Relaxed point defects in ZnAlAsSe (R3m)

Each is one defect in a periodic cell, named by the atoms that it adds and removes. Nearby atoms may have rearranged, and its site needn't be the most stable one. Unless it was free, the lattice is the bulk crystal's, which may come from another functional.

As in place of one Se atom (Al24As25Se23Zn24, charge -1), relaxed in r2SCAN:
96
Lattice="12.0313 6.9463 0 12.0313 -6.9463 0 -4.0104 4.6309 -13.0858" pbc="T T T"
Se 4.002 0.006 -12.19
Se 8.025 -0.004 -12.177
Se 12.04 0.001 -12.199
Se -2.005 3.471 -12.181
Se 2.001 3.478 -12.185
Se 6.017 3.471 -12.189
Se 10.02 3.466 -12.186
Se 14.039 3.479 -12.191
Se 18.048 3.478 -12.188
Se 8.017 6.943 -12.197
Se 12.024 6.944 -12.18
Se 4.012 6.955 -12.177
Al 12.029 -0.002 -9.753
Al 8.018 6.948 -9.753
Al 4.01 -0.003 -9.748
Al 8.023 -0.018 -9.731
Al -2.02 3.481 -9.731
Al 2.001 3.473 -9.743
Al 6.018 3.47 -9.747
Al 10.019 3.469 -9.741
Al 14.038 3.473 -9.745
Al 18.06 3.482 -9.739
Al 12.026 6.948 -9.739
Al 4.009 6.953 -9.736
As 6.003 -1.151 -8.97
As 10.044 -1.151 -8.967
As -0.005 2.317 -8.968
As 4.01 2.316 -8.972
As 8.019 2.306 -8.965
As 12.032 2.316 -8.974
As 16.048 2.321 -8.969
As 2.007 5.788 -8.969
As 6.015 5.785 -8.972
As 10.024 5.785 -8.97
As 14.033 5.787 -8.97
As 8.021 9.244 -8.973
Zn 6.11 -1.213 -6.523
Zn 9.935 -1.203 -6.519
Zn 14.033 -1.162 -6.541
Zn -0.007 2.328 -6.537
Zn 4.022 2.313 -6.545
Zn 8.014 2.299 -6.533
Zn 12.028 2.318 -6.546
Zn 16.06 2.324 -6.539
Zn 20.054 2.428 -6.524
Zn 6.018 5.8 -6.545
Zn 10.032 5.797 -6.543
Zn 14.037 5.781 -6.542
Se 10.037 1.168 -5.651
Se 16.034 4.64 -5.652
Se 10.026 8.097 -5.653
As 8.024 -2.313 -5.644
Se 12.038 -2.307 -5.649
Se 18.053 1.15 -5.649
Se 2.006 1.158 -5.648
Se 6.003 1.156 -5.648
Se 14.042 1.162 -5.648
Se 4.013 4.632 -5.647
Se 8.022 4.63 -5.649
Se 12.03 4.632 -5.642
Al 8.02 -2.315 -3.259
Al 12.023 -2.327 -3.218
Al 16.04 -2.315 -3.209
Al 2.009 1.154 -3.209
Al 6.027 1.155 -3.216
Al 10.012 1.156 -3.219
Al 14.029 1.154 -3.208
Al 18.04 1.168 -3.216
Al 22.061 1.169 -3.22
Al 8.021 4.638 -3.211
Al 12.03 4.63 -3.204
Al 16.046 4.622 -3.22
As 10.025 -3.474 -2.423
As 14.038 -3.477 -2.438
As 4.017 -0.005 -2.444
As 8.022 -0.002 -2.421
As 12.024 -0.007 -2.446
As 16.039 -0.002 -2.434
As 20.053 0.006 -2.445
As 6.019 3.474 -2.441
As 10.025 3.473 -2.437
As 14.036 3.469 -2.435
As 18.047 3.473 -2.427
As 12.033 6.945 -2.437
Zn 10.032 -3.484 -0.013
Zn 14.035 -3.479 -0.017
Zn 0.008 0.001 -0.015
Zn 4.003 -0.005 -0.023
Zn 8.022 0.013 -0.012
Zn 12.034 -0.001 -0.028
Zn 16.033 -0.003 -0.012
Zn 20.057 0.01 -0.024
Zn 6.025 3.476 -0.022
Zn 10.021 3.477 -0.017
Zn 14.036 3.478 -0.014
Zn 18.037 3.474 -0.018

Zn in place of one Al atom (Al23As24Se24Zn25, charge -1), relaxed in r2SCAN:
96
Lattice="12.0313 6.9463 0 12.0313 -6.9463 0 -4.0104 4.6309 -13.0858" pbc="T T T"
Se 4.011 0.012 -12.188
Se 8.036 -0.007 -12.177
Se 12.039 0.002 -12.189
Se -1.997 3.474 -12.186
Se 2.016 3.474 -12.183
Se 6.017 3.471 -12.187
Se 10.025 3.472 -12.18
Se 14.041 3.477 -12.186
Se 18.048 3.477 -12.186
Se 8.021 6.945 -12.189
Se 12.023 6.942 -12.174
Se 4.012 6.964 -12.169
Al 4.012 0.002 -9.757
Al 6.016 3.47 -9.753
Al 8.027 -0.001 -9.742
Al 12.037 0.001 -9.75
Al -2.002 3.472 -9.745
Al 2.006 3.477 -9.75
Al 10.026 3.469 -9.739
Al 14.04 3.481 -9.745
Al 18.05 3.478 -9.746
Al 8.02 6.947 -9.75
Al 12.026 6.945 -9.739
Al 4.016 6.953 -9.735
As 6.015 -1.152 -8.98
As 10.038 -1.157 -8.98
As 0.007 2.314 -8.966
As 4.01 2.315 -8.969
As 8.022 2.316 -8.962
As 12.04 2.316 -8.97
As 16.044 2.321 -8.966
As 2.011 5.792 -8.965
As 6.021 5.784 -8.967
As 10.023 5.783 -8.966
As 14.039 5.795 -8.965
As 8.024 9.257 -8.98
Zn 6.065 -1.175 -6.55
Zn 9.99 -1.181 -6.55
Zn 14.024 -1.162 -6.539
Zn -0.004 2.325 -6.538
Zn 4.024 2.314 -6.544
Zn 8.018 2.304 -6.534
Zn 12.03 2.316 -6.542
Zn 16.058 2.323 -6.538
Zn 20.055 2.36 -6.548
Zn 6.02 5.802 -6.541
Zn 10.029 5.796 -6.54
Zn 14.054 5.788 -6.539
Se 8.025 -2.315 -5.661
Se 12.028 -2.312 -5.634
Se 2.009 1.163 -5.641
Se 6.012 1.153 -5.633
Se 10.031 1.155 -5.639
Se 14.044 1.162 -5.644
Se 18.055 1.16 -5.635
Se 4.011 4.636 -5.643
Se 8.024 4.629 -5.641
Se 12.036 4.634 -5.641
Se 16.052 4.638 -5.638
Se 10.025 8.105 -5.638
Zn 8.018 -2.316 -3.165
Al 12.018 -2.337 -3.183
Al 16.041 -2.315 -3.2
Al 2.016 1.153 -3.196
Al 6.044 1.158 -3.182
Al 10.001 1.159 -3.186
Al 14.028 1.153 -3.198
Al 18.033 1.18 -3.182
Al 22.07 1.181 -3.185
Al 8.022 4.644 -3.196
Al 12.033 4.632 -3.198
Al 16.057 4.61 -3.186
As 10.03 -3.475 -2.435
As 14.048 -3.477 -2.435
As 4.023 -0.005 -2.438
As 8.025 0.004 -2.431
As 12.025 -0.004 -2.439
As 16.033 -0.008 -2.432
As 20.054 0.011 -2.437
As 6.018 3.485 -2.438
As 10.03 3.484 -2.436
As 14.031 3.468 -2.436
As 18.044 3.469 -2.434
As 12.042 6.94 -2.437
Zn 10.049 -3.482 -0.042
Zn 14.041 -3.473 -0.015
Zn 0.009 -0.002 -0.018
Zn 4.027 -0.006 -0.018
Zn 8.027 0.025 -0.036
Zn 12.031 -0.003 -0.021
Zn 16.037 -0.002 -0.011
Zn 20.056 0.02 -0.017
Zn 6.024 3.476 -0.019
Zn 10.023 3.476 -0.016
Zn 14.038 3.474 -0.016
Zn 18.038 3.47 -0.041
